Relaxed structures from a DFT study of a Ge dangling bond (backed by three Ge) near the interface of Al2O3 on Ge(001)

They can include metastable forms and reference structures, such as a clean host or a free molecule. Learned potentials proposed many of the starting structures, and made any amorphous part.

A reaction's end (Al52Ge96H4O90), relaxed in r2SCAN:
242
Lattice="11.3521 0 0 0 11.3521 0 0.9681 0.4424 29.8057" pbc="T T T"
O 8.535 8.731 0.08
Ge 5.022 10.581 0.431
Ge 2.061 1.962 0.512
Ge 4.397 4.227 0.49
Ge 7.479 1.427 0.693
Ge 10.591 4.884 0.738
Ge 1.075 6.543 0.819
Ge 7.458 7.441 0.844
Ge 9.885 9.707 0.878
Ge 3.349 0.325 1.893
Ge 5.974 2.935 1.928
Ge 0.294 3.032 1.912
Ge 3.077 5.739 1.963
Ge 5.83 8.803 1.982
Ge 8.845 5.853 2.111
Ge 0.24 8.472 2.084
Ge 8.773 0.063 2.191
Ge 1.753 10.127 3.229
Ge 4.466 7.258 3.34
Ge 10.284 1.555 3.389
Ge 7.337 4.412 3.38
Ge 4.626 1.599 3.508
Ge 1.752 4.303 3.467
Ge 7.331 10.002 3.546
Ge 10.182 7.232 3.631
Ge 0.357 0.136 4.787
Ge 8.799 2.972 4.784
Ge 5.928 5.853 4.792
Ge 3.079 8.683 4.769
Ge 5.971 0.13 4.909
Ge 3.151 2.947 4.916
Ge 0.308 5.744 4.876
Ge 8.762 8.646 4.984
Ge 1.692 7.243 6.241
Ge 1.724 1.521 6.304
Ge 7.41 1.564 6.267
Ge 4.549 4.428 6.267
Ge 10.212 4.356 6.267
Ge 7.335 7.199 6.32
Ge 4.509 10.055 6.253
Ge 10.243 10.107 6.261
Ge 8.821 0.155 7.692
Ge 0.271 2.949 7.696
Ge 5.968 2.98 7.666
Ge 3.117 5.835 7.675
Ge 8.792 5.77 7.689
Ge 0.265 8.64 7.67
Ge 5.922 8.655 7.694
Ge 3.128 11.451 7.712
Ge 4.567 1.538 9.108
Ge 10.207 1.558 9.133
Ge 1.71 4.389 9.106
Ge 7.382 4.362 9.107
Ge 4.514 7.243 9.108
Ge 10.202 7.21 9.11
Ge 1.673 10.049 9.094
Ge 7.377 10.073 9.101
Ge 3.117 2.929 10.52
Ge 5.955 5.807 10.461
Ge 11.634 5.798 10.545
Ge 3.075 8.645 10.506
Ge 8.763 8.622 10.523
Ge 11.627 11.477 10.504
Ge 8.767 2.946 10.551
Ge 5.998 11.501 10.561
Ge 4.583 4.368 11.871
Ge 10.2 4.352 11.946
Ge 7.328 7.186 11.941
Ge 4.485 10.073 11.89
Ge 10.178 10.093 11.899
Ge 1.684 1.506 11.967
Ge 1.678 7.267 11.974
Ge 7.389 1.571 12.059
Ge 3.145 5.755 13.247
Ge 5.831 8.607 13.284
Ge 11.568 2.875 13.389
Ge 5.936 3.029 13.435
Ge 8.757 5.74 13.35
Ge 11.587 8.748 13.353
Ge 3.125 11.454 13.394
Ge 8.856 11.463 13.439
Ge 1.724 4.343 14.634
Ge 7.268 10.016 14.628
Ge 10.146 7.284 14.666
Ge 4.61 1.456 14.82
Ge 4.509 7.105 14.757
Ge 7.577 4.204 14.919
Ge 1.692 10.082 14.886
Ge 10.336 1.434 15.028
Ge 11.695 5.884 15.842
H 6.522 10.751 15.793
Ge 3.012 2.817 16.049
Ge 6.318 5.977 16.009
Ge 8.544 8.551 16.013
Ge 2.801 8.282 16.121
Ge 8.383 2.195 16.254
Ge 0.682 0.338 16.555
O 7.422 7.255 16.721
O 1.459 7.046 16.831
Ge 6.102 1.114 16.912
H 10.999 5.191 17.026
O 1.738 1.875 17.086
O 6.095 3.031 17.421
O 3.551 9.118 17.436
O 9.108 9.481 17.358
O 3.457 3.58 17.629
O 5.757 5.827 17.733
O 8.789 2.481 18.063
O 11.708 10.978 18.093
O 6.451 9.219 18.236
Al 5.12 4.242 18.391
Al 6.596 7.378 18.526
Al 1.825 3.141 18.572
Al 0.986 6.765 18.593
Al 4.741 9.174 18.659
O 6.075 1.085 18.873
Al 7.15 2.538 18.929
O 1.646 5.095 18.861
O 11.42 3.061 19.012
Al 8.418 9.361 18.982
O 1.317 8.314 19.222
O 10.745 6.218 19.347
O 8.132 7.588 19.397
Al 11.732 9.762 19.39
Al 9.893 2.237 19.576
O 5.036 7.688 19.561
O 6.55 3.969 19.707
O 10.1 9.137 19.826
O 4.317 4.779 19.854
O 4.452 10.456 19.861
Al 11.214 4.595 20.043
O 7.793 10.625 20.055
Al 6.106 11.189 20.085
O 2.486 2.995 20.232
O 8.098 1.947 20.333
Al 9.786 7.426 20.339
Al 2.668 4.919 20.372
O 10.233 0.718 20.585
O 9.782 3.763 20.713
O 1.365 10.709 20.698
Al 5.604 4.432 21.139
O 2.941 6.573 21.107
Al 3.112 10.504 21.068
Al 4.503 7.485 21.246
O 1.047 4.962 21.332
Al 8.435 0.352 21.395
Al 8.418 3.145 21.629
Al 11.6 0.439 21.654
O 5.638 6.129 21.689
O 11.168 7.393 21.745
O 6.308 0.395 21.769
O 8.785 6.944 21.818
Al 2.709 2.376 21.881
O 3.474 0.668 21.99
Al 1.389 6.621 21.955
O 3.551 9.011 21.967
O 4.582 3.28 22.062
O 6.3 8.498 22.115
O 0.963 1.884 22.337
O 7.253 4.236 22.335
Al 7.081 6.941 22.272
O 8.789 1.695 22.593
O 8.453 10.368 22.741
Al 5.01 0.674 22.941
Al 10.033 7.103 23.071
Al 6.819 9.739 23.227
O 11.273 10.881 23.158
O 2.583 3.246 23.498
O 1.733 6.711 23.613
Al 3.907 9.12 23.723
O 5.202 10.428 23.731
Al 4.304 3.451 23.815
O 7.401 6.434 23.956
Al 9.773 10.261 23.999
Al 0.901 2.692 24.062
Al 7.107 4.585 24.11
O 10.386 5.79 24.244
O 9.977 8.459 24.192
O 4.87 1.819 24.281
Al 8.868 1.842 24.309
O 10.295 2.9 24.437
O 4.476 7.651 24.378
O 5.298 4.786 24.514
O 7.38 2.778 24.588
O 2.634 10.04 24.618
Al 1.07 10.914 24.555
Al 12.137 5.922 24.738
O 7.134 9.07 24.912
O 9.044 11.577 25.021
O 1.322 1.233 25.063
O 0.879 4.236 25.188
Al 9.939 4.405 25.406
Al 4.894 6.364 25.427
Al 7.664 7.407 25.416
O 11.236 10.062 25.579
O 8.158 4.73 25.689
Al 5.193 1.454 26.029
Al 10.725 8.255 25.954
O 12.017 6.976 26.154
O 6.595 11.71 26.192
Al 6.448 9.956 26.348
O 3.737 0.575 26.442
Al 7.307 3.252 26.351
O 9.064 7.618 26.443
Al 3.253 10.141 26.366
O 6.337 6.854 26.484
O 2.771 3.097 26.655
O 3.759 5.883 26.698
Al 2.142 1.439 26.775
O 5.655 2.969 26.804
Al 8.407 11.68 26.759
O 8.516 2.152 26.926
Al 0.921 3.835 26.967
O 2.758 8.505 26.963
O 4.882 9.592 26.964
O 10.459 4.055 27.058
O 1.708 10.966 27.228
Al 2.143 6.832 27.276
O 7.944 9.958 27.366
Al 11.28 10.576 27.444
O 11.947 2.166 27.5
Al 3.473 4.351 27.609
O 9.999 11.747 27.589
O 10.729 8.912 27.661
Al 10.151 2.278 27.783
O 1.783 5.086 27.872
Al 9.007 8.653 27.985
Al 6.398 6.807 28.293
Al 3.878 8.605 28.443
O 6.24 5.169 28.875
O 8.002 7.444 28.913
H 5.546 10.537 28.884
O 2.629 1.356 28.97
O 2.546 7.326 28.978
Al 2.145 11.036 29.003
O 5.249 7.781 29.068
H 10.978 5.065 29.168
O 11.781 10.793 29.31
O 9.613 2.602 29.444
O 3.96 3.772 29.359
O 3.306 9.915 29.462
O 7.324 0.751 29.662

A reaction's end (Al52Ge96H4O90), relaxed in r2SCAN:
242
Lattice="11.3521 0 0 0 11.3521 0 0.9681 0.4424 29.8057" pbc="T T T"
O 8.529 8.726 0.081
Ge 5.005 10.586 0.429
Ge 2.046 1.961 0.516
Ge 4.383 4.226 0.498
Ge 7.466 1.428 0.693
Ge 10.574 4.887 0.739
Ge 1.061 6.543 0.821
Ge 7.445 7.444 0.848
Ge 9.875 9.709 0.882
Ge 3.333 0.326 1.899
Ge 5.961 2.935 1.933
Ge 0.275 3.034 1.914
Ge 3.058 5.738 1.97
Ge 5.81 8.808 1.98
Ge 8.828 5.853 2.116
Ge 0.226 8.471 2.09
Ge 8.754 0.064 2.193
Ge 1.732 10.13 3.235
Ge 4.445 7.263 3.342
Ge 10.26 1.559 3.393
Ge 7.317 4.416 3.388
Ge 4.608 1.601 3.512
Ge 1.731 4.306 3.473
Ge 10.163 7.234 3.636
Ge 7.304 10.011 3.55
Ge 0.333 0.141 4.79
Ge 8.775 2.976 4.795
Ge 5.906 5.861 4.795
Ge 3.057 8.688 4.776
Ge 5.945 0.136 4.925
Ge 3.131 2.947 4.918
Ge 0.286 5.745 4.886
Ge 8.737 8.652 4.98
Ge 1.667 7.25 6.25
Ge 1.7 1.525 6.304
Ge 7.38 1.574 6.283
Ge 4.526 4.433 6.266
Ge 10.186 4.36 6.277
Ge 7.31 7.212 6.32
Ge 4.478 10.059 6.268
Ge 10.211 10.114 6.261
Ge 8.788 0.155 7.7
Ge 11.601 2.949 7.699
Ge 5.942 3.001 7.683
Ge 3.095 5.835 7.677
Ge 8.768 5.787 7.689
Ge 11.582 8.648 7.672
Ge 5.9 8.662 7.702
Ge 3.089 11.457 7.726
Ge 4.534 1.547 9.109
Ge 10.182 1.556 9.132
Ge 1.68 4.397 9.108
Ge 7.363 4.395 9.118
Ge 4.497 7.239 9.108
Ge 10.171 7.222 9.12
Ge 1.623 10.054 9.108
Ge 7.344 10.078 9.12
Ge 3.081 2.939 10.522
Ge 8.755 2.964 10.532
Ge 5.955 5.848 10.499
Ge 3.043 8.636 10.485
Ge 8.736 8.628 10.545
Ge 11.558 11.464 10.538
Ge 5.957 0.164 10.567
Ge 11.607 5.808 10.55
Ge 4.548 4.399 11.855
Ge 4.44 10.057 11.867
Ge 1.612 1.529 11.955
Ge 7.391 1.589 12.028
Ge 10.176 4.361 11.951
Ge 1.655 7.274 11.976
Ge 7.293 7.255 12.013
Ge 10.091 10.103 11.97
Ge 3.141 5.777 13.252
Ge 3.059 11.451 13.329
Ge 11.54 2.894 13.411
Ge 5.925 3.05 13.371
Ge 8.737 5.748 13.359
Ge 5.874 8.786 13.367
Ge 11.568 8.754 13.368
Ge 8.673 11.416 13.508
Ge 4.754 1.29 14.647
Ge 1.829 4.253 14.634
Ge 4.532 7.159 14.713
Ge 10.256 7.164 14.675
Ge 7.536 4.2 14.901
Ge 1.688 10.078 14.886
Ge 6.651 10.647 14.889
Ge 10.301 1.39 14.986
H 7.879 9.052 14.952
Ge 11.819 5.788 15.853
Ge 6.28 5.969 16.011
Ge 3.122 2.677 16.056
Ge 2.831 8.282 16.111
Ge 8.685 8.357 16.082
Ge 8.418 2.233 16.254
Ge 0.664 0.328 16.544
O 1.508 7.024 16.831
O 7.435 7.196 16.752
Ge 6.108 1.169 16.896
H 11.074 5.133 17.029
O 1.76 1.827 17.082
O 9.084 9.47 17.33
O 6.122 3.065 17.444
O 3.57 9.123 17.431
O 3.487 3.519 17.635
O 5.721 5.832 17.737
O 8.825 2.522 18.061
O 11.684 10.964 18.081
O 6.47 9.206 18.26
Al 5.121 4.241 18.404
Al 6.598 7.361 18.538
Al 1.852 3.116 18.561
Al 1.018 6.759 18.59
Al 4.753 9.171 18.657
O 6.201 1.042 18.795
Al 7.192 2.561 18.922
O 1.673 5.083 18.857
O 11.446 3.048 19.008
Al 8.424 9.345 18.975
O 1.336 8.314 19.212
O 10.771 6.212 19.337
O 8.147 7.568 19.392
Al 11.742 9.755 19.381
Al 9.919 2.232 19.577
O 5.037 7.687 19.568
O 6.564 3.965 19.726
O 10.113 9.118 19.806
O 4.473 10.474 19.843
O 4.327 4.769 19.869
Al 11.237 4.586 20.031
O 7.824 10.608 20.061
Al 6.143 11.177 20.051
O 2.5 2.983 20.233
O 8.126 1.949 20.323
Al 9.803 7.412 20.334
Al 2.676 4.906 20.375
O 10.25 0.713 20.587
O 9.804 3.762 20.709
O 1.38 10.706 20.688
O 2.946 6.566 21.108
Al 3.131 10.507 21.056
Al 5.615 4.425 21.153
Al 4.506 7.476 21.249
O 1.059 4.951 21.329
Al 8.44 0.354 21.395
Al 8.435 3.149 21.623
O 6.32 0.433 21.719
Al 11.616 0.431 21.652
O 5.644 6.125 21.695
O 11.179 7.385 21.744
O 8.797 6.933 21.815
Al 2.717 2.368 21.884
O 3.487 0.665 21.984
Al 1.396 6.609 21.957
O 3.57 9.014 21.957
O 4.596 3.268 22.07
O 6.322 8.49 22.119
O 0.975 1.875 22.342
O 7.269 4.236 22.339
Al 7.094 6.929 22.273
O 8.795 1.697 22.59
O 8.454 10.372 22.749
Al 5.037 0.685 22.915
Al 10.041 7.098 23.07
Al 6.838 9.715 23.243
O 11.285 10.873 23.157
O 2.591 3.241 23.501
O 1.741 6.699 23.615
Al 3.926 9.13 23.715
O 5.229 10.435 23.705
Al 4.312 3.443 23.822
O 7.412 6.43 23.959
Al 9.784 10.26 24
Al 0.909 2.686 24.065
Al 7.115 4.582 24.113
O 10.392 5.786 24.246
O 9.982 8.456 24.191
O 4.882 1.81 24.276
Al 8.875 1.839 24.307
O 10.302 2.897 24.437
O 4.486 7.658 24.376
O 5.303 4.785 24.514
O 7.387 2.774 24.588
O 2.65 10.041 24.616
Al 1.081 10.91 24.555
Al 12.142 5.917 24.741
O 7.139 9.058 24.925
O 9.054 11.575 25.022
O 1.328 1.228 25.068
O 0.883 4.231 25.191
Al 9.945 4.4 25.407
Al 4.893 6.365 25.425
Al 7.67 7.394 25.425
O 11.245 10.058 25.579
O 8.162 4.726 25.693
Al 5.2 1.444 26.026
Al 10.728 8.251 25.956
O 12.02 6.974 26.154
O 6.601 11.701 26.191
O 3.741 0.572 26.444
Al 7.311 3.246 26.352
O 9.07 7.611 26.449
Al 6.455 9.949 26.359
Al 3.259 10.137 26.368
O 6.337 6.846 26.487
O 2.772 3.095 26.662
O 3.757 5.882 26.696
Al 2.146 1.435 26.784
O 5.659 2.961 26.8
Al 8.412 11.676 26.759
O 8.519 2.147 26.928
Al 0.923 3.831 26.97
O 2.76 8.504 26.966
O 4.886 9.588 26.966
O 10.46 4.051 27.06
O 1.712 10.962 27.233
Al 2.143 6.831 27.278
O 7.951 9.954 27.372
Al 11.283 10.573 27.446
O 11.948 2.163 27.505
Al 3.47 4.352 27.614
O 10.002 11.744 27.591
O 10.732 8.909 27.662
Al 10.152 2.274 27.787
O 1.782 5.085 27.874
Al 9.01 8.647 27.991
Al 6.393 6.802 28.297
Al 3.873 8.601 28.45
O 6.224 5.166 28.881
O 7.997 7.439 28.916
H 5.532 10.547 28.88
O 2.628 1.351 28.973
O 2.54 7.324 28.981
Al 2.143 11.031 29.009
O 5.247 7.779 29.071
H 10.963 5.069 29.167
O 11.778 10.791 29.316
O 9.605 2.6 29.445
O 3.949 3.77 29.365
O 3.303 9.911 29.47
O 7.308 0.755 29.663

A reaction's end (Al52Ge96H4O90), relaxed in r2SCAN:
242
Lattice="11.3521 0 0 0 11.3521 0 0.9681 0.4424 29.8057" pbc="T T T"
O 8.52 8.749 0.082
Ge 5.017 10.574 0.419
Ge 2.06 1.958 0.523
Ge 4.396 4.232 0.482
Ge 7.477 1.424 0.684
Ge 10.593 4.882 0.73
Ge 1.075 6.543 0.811
Ge 7.459 7.446 0.83
Ge 9.877 9.71 0.875
Ge 3.355 0.322 1.893
Ge 5.976 2.938 1.916
Ge 0.297 3.038 1.917
Ge 3.077 5.743 1.956
Ge 5.829 8.802 1.975
Ge 8.848 5.858 2.101
Ge 0.239 8.475 2.073
Ge 8.774 0.069 2.188
Ge 1.755 10.127 3.219
Ge 4.466 7.26 3.333
Ge 10.283 1.56 3.388
Ge 7.339 4.414 3.369
Ge 4.637 1.599 3.501
Ge 1.759 4.31 3.465
Ge 7.334 10.006 3.539
Ge 10.188 7.235 3.623
Ge 0.363 0.141 4.777
Ge 8.8 2.981 4.783
Ge 5.934 5.859 4.781
Ge 3.083 8.689 4.764
Ge 5.983 0.135 4.911
Ge 3.162 2.95 4.906
Ge 0.316 5.751 4.872
Ge 8.77 8.653 4.973
Ge 1.698 7.249 6.24
Ge 4.518 10.058 6.245
Ge 1.733 1.525 6.288
Ge 7.417 1.57 6.275
Ge 4.559 4.433 6.256
Ge 10.216 4.365 6.257
Ge 7.344 7.205 6.306
Ge 10.252 10.112 6.253
Ge 8.841 0.162 7.693
Ge 0.28 2.957 7.673
Ge 5.976 2.997 7.67
Ge 3.13 5.839 7.666
Ge 8.805 5.787 7.678
Ge 0.275 8.652 7.67
Ge 5.935 8.659 7.682
Ge 3.14 11.459 7.696
Ge 4.562 1.552 9.099
Ge 10.239 1.567 9.126
Ge 1.703 4.4 9.085
Ge 7.408 4.379 9.1
Ge 4.533 7.245 9.097
Ge 10.206 7.225 9.109
Ge 1.701 10.057 9.084
Ge 7.385 10.078 9.089
Ge 6.007 0.166 10.537
Ge 3.091 2.94 10.506
Ge 8.804 2.966 10.536
Ge 5.986 5.828 10.461
Ge 11.647 5.815 10.535
Ge 3.097 8.644 10.497
Ge 8.782 8.649 10.527
Ge 11.672 11.492 10.498
Ge 4.559 4.396 11.815
Ge 10.25 4.35 11.948
Ge 4.509 10.082 11.867
Ge 10.225 10.115 11.882
Ge 1.685 1.523 12.001
Ge 7.435 1.565 12.014
Ge 7.346 7.216 11.951
Ge 1.696 7.273 11.968
Ge 3.173 5.779 13.249
Ge 5.932 3.046 13.303
Ge 8.824 5.782 13.321
Ge 5.866 8.672 13.299
Ge 11.621 8.767 13.348
Ge 3.139 11.435 13.389
Ge 8.947 11.515 13.414
Ge 11.551 2.867 13.454
Ge 1.802 4.314 14.635
Ge 7.351 10.091 14.601
Ge 4.65 1.495 14.721
Ge 4.47 7.21 14.749
Ge 10.191 7.308 14.681
Ge 7.448 4.326 14.772
Ge 1.638 10.157 14.913
Ge 10.122 1.629 15.149
Ge 11.762 5.881 15.827
Ge 6.447 0.495 15.979
Ge 6.257 6.061 15.983
Ge 8.556 8.578 16.025
Ge 3.107 2.793 16.098
Ge 2.772 8.361 16.15
Ge 7.927 2.477 16.372
Ge 0.565 0.44 16.564
O 7.464 7.239 16.67
O 1.49 7.06 16.824
H 11.038 5.188 16.994
O 1.768 1.91 17.083
O 6.374 3.138 17.374
O 9.1 9.501 17.377
H 5.94 11.53 17.374
O 3.578 9.127 17.463
O 3.581 3.549 17.641
O 5.772 5.849 17.714
O 8.701 2.323 18.056
O 11.71 10.996 18.082
O 6.473 9.152 18.191
Al 5.245 4.224 18.392
Al 6.596 7.347 18.541
Al 1.838 3.142 18.567
Al 0.99 6.755 18.588
Al 4.779 9.175 18.684
O 1.683 5.084 18.807
Al 7.045 2.409 18.977
O 11.407 3.053 18.977
Al 8.347 9.367 18.985
O 5.773 1.272 19.216
O 1.271 8.322 19.192
O 10.748 6.203 19.328
O 8.136 7.572 19.387
Al 11.696 9.776 19.381
Al 9.863 2.214 19.533
O 5.055 7.675 19.572
O 6.604 3.951 19.727
O 4.361 4.772 19.825
O 10.06 9.159 19.832
O 4.451 10.391 19.924
Al 11.195 4.573 20.03
O 7.701 10.65 20.046
O 2.489 3.002 20.221
Al 6.018 11.288 20.218
O 8.102 1.882 20.346
Al 2.705 4.918 20.332
Al 9.781 7.43 20.326
O 10.257 0.689 20.551
O 9.762 3.733 20.679
O 1.353 10.694 20.694
Al 5.619 4.42 21.134
O 2.952 6.568 21.083
Al 3.091 10.471 21.087
O 1.055 4.958 21.282
Al 4.521 7.491 21.262
Al 8.539 11.659 21.35
Al 8.402 3.114 21.606
Al 11.612 0.435 21.652
O 5.648 6.119 21.698
O 11.164 7.374 21.72
O 8.771 6.966 21.814
Al 2.718 2.384 21.87
Al 1.393 6.607 21.927
O 3.444 0.648 22.017
O 3.508 8.985 22.002
O 6.261 11.521 21.992
O 4.564 3.292 22.061
O 6.242 8.507 22.11
O 0.959 1.891 22.322
O 7.257 4.205 22.341
Al 7.069 6.972 22.282
O 8.811 1.665 22.574
O 8.495 10.332 22.678
Al 4.903 0.597 23.063
Al 10.033 7.095 23.055
Al 6.757 9.862 23.114
O 11.263 10.882 23.155
O 2.57 3.245 23.495
O 1.716 6.697 23.59
Al 4.292 3.455 23.811
Al 3.847 9.06 23.758
O 5.106 10.372 23.868
Al 0.892 2.686 24.05
O 7.392 6.433 23.953
Al 9.752 10.242 23.976
Al 7.109 4.577 24.102
O 10.379 5.777 24.23
O 9.996 8.447 24.18
O 4.824 1.825 24.316
Al 8.859 1.826 24.287
O 10.288 2.886 24.434
O 4.435 7.593 24.385
O 5.302 4.766 24.524
O 7.368 2.753 24.582
O 2.58 10.007 24.639
Al 1.04 10.904 24.558
Al 12.127 5.915 24.725
O 7.135 9.112 24.84
O 9.019 11.561 25.002
O 1.312 1.225 25.053
O 0.87 4.23 25.185
Al 9.931 4.394 25.397
Al 4.9 6.335 25.436
Al 7.643 7.459 25.374
O 11.211 10.059 25.586
O 8.152 4.707 25.678
Al 10.718 8.248 25.943
Al 5.168 1.465 26.059
O 12.016 6.969 26.145
O 6.572 11.725 26.189
Al 7.298 3.236 26.338
Al 6.417 9.967 26.277
O 9.045 7.629 26.414
Al 3.239 10.134 26.364
O 3.718 0.567 26.458
O 6.339 6.876 26.471
O 2.763 3.083 26.657
O 3.769 5.868 26.716
Al 8.388 11.671 26.743
Al 2.119 1.429 26.757
O 5.646 2.978 26.825
O 8.501 2.141 26.934
Al 0.911 3.829 26.962
O 2.754 8.496 26.966
O 4.874 9.59 26.962
O 10.449 4.047 27.054
O 1.69 10.96 27.229
Al 2.144 6.821 27.271
O 7.911 9.952 27.332
Al 11.261 10.564 27.44
O 11.935 2.156 27.493
Al 3.47 4.334 27.609
O 9.98 11.735 27.584
O 10.712 8.897 27.661
Al 10.138 2.268 27.773
O 1.778 5.075 27.87
Al 8.981 8.657 27.95
Al 6.395 6.816 28.279
Al 3.883 8.606 28.434
O 6.241 5.18 28.875
O 8.002 7.448 28.903
H 5.542 10.533 28.87
O 2.61 1.352 28.995
O 2.552 7.315 28.975
Al 2.134 11.031 28.998
O 5.251 7.783 29.073
H 10.976 5.051 29.164
O 11.769 10.789 29.308
O 9.618 2.595 29.442
O 3.957 3.766 29.367
O 3.296 9.911 29.459
O 7.319 0.746 29.665
